Relaxed structures: P63/mmc C(0001) on P-3m1 SiTe2(0001)

7 cells of C(0001) on 3 of SiTe2(0001), with [5-4-10] along [1-100]; the film is strained by +0.9% and +0.9% in the plane and +0.3% along its normal. The learned potential PET-MAD placed the film on the substrate, for up to three pairs of terminations. DFT then relaxed up to 6 Å on each side of the interface, with the rest of the substrate held and the rest of the film rigid, and the same atoms of each slab alone.

The interface (56 C, 6 Si and 12 Te atoms), relaxed in r2SCAN+rVV10:
74
Lattice="0 6.5574 0 -5.6788 -3.2787 0 0 0 38.4" pbc="T T F"
Te -5.658 1.085 7.283
Te -1.872 1.085 7.283
Te -3.765 4.364 7.283
Si -3.765 -0.004 8.893
Si -5.658 3.275 8.893
Si -1.872 3.275 8.893
Te -5.662 -1.098 10.517
Te -3.769 2.181 10.517
Te -1.877 5.459 10.517
Te -3.782 -2.179 13.897
Te -5.672 1.107 13.894
Te -1.892 1.098 13.906
Si -3.801 0.014 15.506
Si -0.009 0.018 15.509
Si -1.9 3.3 15.507
Te -1.926 -1.059 17.114
Te -3.814 2.213 17.116
Te -0.029 2.218 17.119
C -5.53 -2.577 20.733
C -3.367 -0.703 20.727
C -4.719 -0.234 20.731
C -0.935 -0.236 20.733
C -2.285 0.235 20.733
C -4.99 1.171 20.733
C -2.557 1.638 20.74
C -3.907 2.108 20.737
C -0.122 2.106 20.737
C -1.473 2.575 20.737
C -4.178 3.512 20.735
C -1.745 3.979 20.731
C -3.096 4.45 20.73
C -0.663 4.918 20.729
C -5.543 -2.56 24.102
C -4.46 -1.623 24.103
C -2.026 -1.154 24.102
C -4.731 -0.218 24.101
C -2.297 0.25 24.104
C -3.648 0.72 24.104
C -1.215 1.188 24.103
C -3.92 2.124 24.104
C -5.271 2.593 24.103
C -1.486 2.592 24.103
C -2.837 3.062 24.104
C -0.403 3.529 24.102
C -3.108 4.465 24.101
C -0.675 4.934 24.102
C -5.463 -2.581 27.456
C -3.299 -0.707 27.456
C -4.651 -0.239 27.456
C -0.866 -0.239 27.456
C -2.218 0.229 27.456
C -4.922 1.166 27.456
C -2.488 1.634 27.456
C -3.84 2.103 27.456
C -0.054 2.103 27.456
C -1.406 2.571 27.456
C -4.111 3.508 27.456
C -1.677 3.976 27.456
C -3.029 4.445 27.456
C -0.595 4.913 27.456
C -5.452 -2.577 30.964
C -4.37 -1.641 30.964
C -4.641 -0.235 30.964
C -2.207 0.233 30.964
C -3.559 0.701 30.964
C -1.125 1.17 30.964
C -3.829 2.107 30.964
C -5.181 2.575 30.964
C -1.395 2.575 30.964
C -2.748 3.043 30.964
C -0.314 3.512 30.964
C -3.018 4.448 30.964
C -0.584 4.917 30.964
C -1.936 5.385 30.964

The slab of P-3m1 SiTe2(0001) alone (6 Si and 12 Te atoms), relaxed in r2SCAN+rVV10:
18
Lattice="0 6.5574 0 -5.6788 -3.2787 0 0 0 23.04" pbc="T T F"
Te -5.658 1.085 6.637
Te -1.872 1.085 6.637
Te -3.765 4.364 6.637
Si -3.765 -0.004 8.247
Si -5.658 3.275 8.247
Si -1.872 3.275 8.247
Te -5.662 -1.098 9.871
Te -3.769 2.181 9.871
Te -1.877 5.459 9.871
Te -3.789 -2.182 13.295
Te -1.896 1.097 13.295
Te -0.003 4.376 13.295
Si -3.803 0.012 14.905
Si -0.017 0.012 14.905
Si -1.91 3.291 14.905
Te -1.931 -1.069 16.515
Te -3.824 2.21 16.515
Te -0.038 2.21 16.515

The strained slab of P63/mmc C(0001) alone (56 C atoms), relaxed in r2SCAN+rVV10:
56
Lattice="0 6.5574 0 -5.6788 -3.2787 0 0 0 24" pbc="T T F"
C -5.505 -2.566 6.948
C -3.342 -0.694 6.938
C -4.693 -0.224 6.938
C -0.91 -0.225 6.945
C -2.261 0.245 6.933
C -4.966 1.18 6.941
C -2.533 1.649 6.937
C -3.883 2.119 6.94
C -0.097 2.117 6.946
C -1.448 2.586 6.943
C -1.719 3.99 6.946
C -3.07 4.46 6.945
C -0.637 4.929 6.943
C -4.154 3.523 6.95
C -5.549 -2.572 10.332
C -4.466 -1.633 10.335
C -2.031 -1.169 10.342
C -4.737 -0.229 10.336
C -2.302 0.236 10.343
C -3.653 0.706 10.341
C -1.221 1.175 10.34
C -3.925 2.11 10.335
C -5.275 2.582 10.328
C -1.492 2.579 10.339
C -2.843 3.049 10.334
C -0.41 3.518 10.335
C -3.115 4.453 10.339
C -0.679 4.923 10.338
C -5.492 -2.558 13.738
C -3.328 -0.684 13.738
C -4.68 -0.216 13.738
C -0.895 -0.216 13.738
C -2.247 0.253 13.738
C -4.951 1.189 13.738
C -2.517 1.658 13.738
C -3.869 2.126 13.738
C -0.083 2.126 13.738
C -1.435 2.595 13.738
C -4.139 3.531 13.738
C -1.706 4 13.738
C -3.058 4.468 13.738
C -0.624 4.936 13.738
C -5.481 -2.554 17.246
C -4.399 -1.617 17.245
C -4.67 -0.212 17.246
C -2.236 0.256 17.246
C -3.588 0.725 17.245
C -1.154 1.193 17.245
C -3.858 2.13 17.246
C -5.21 2.598 17.245
C -1.424 2.598 17.246
C -2.776 3.067 17.245
C -0.343 3.535 17.245
C -3.047 4.472 17.246
C -0.613 4.94 17.246
C -1.965 5.409 17.245
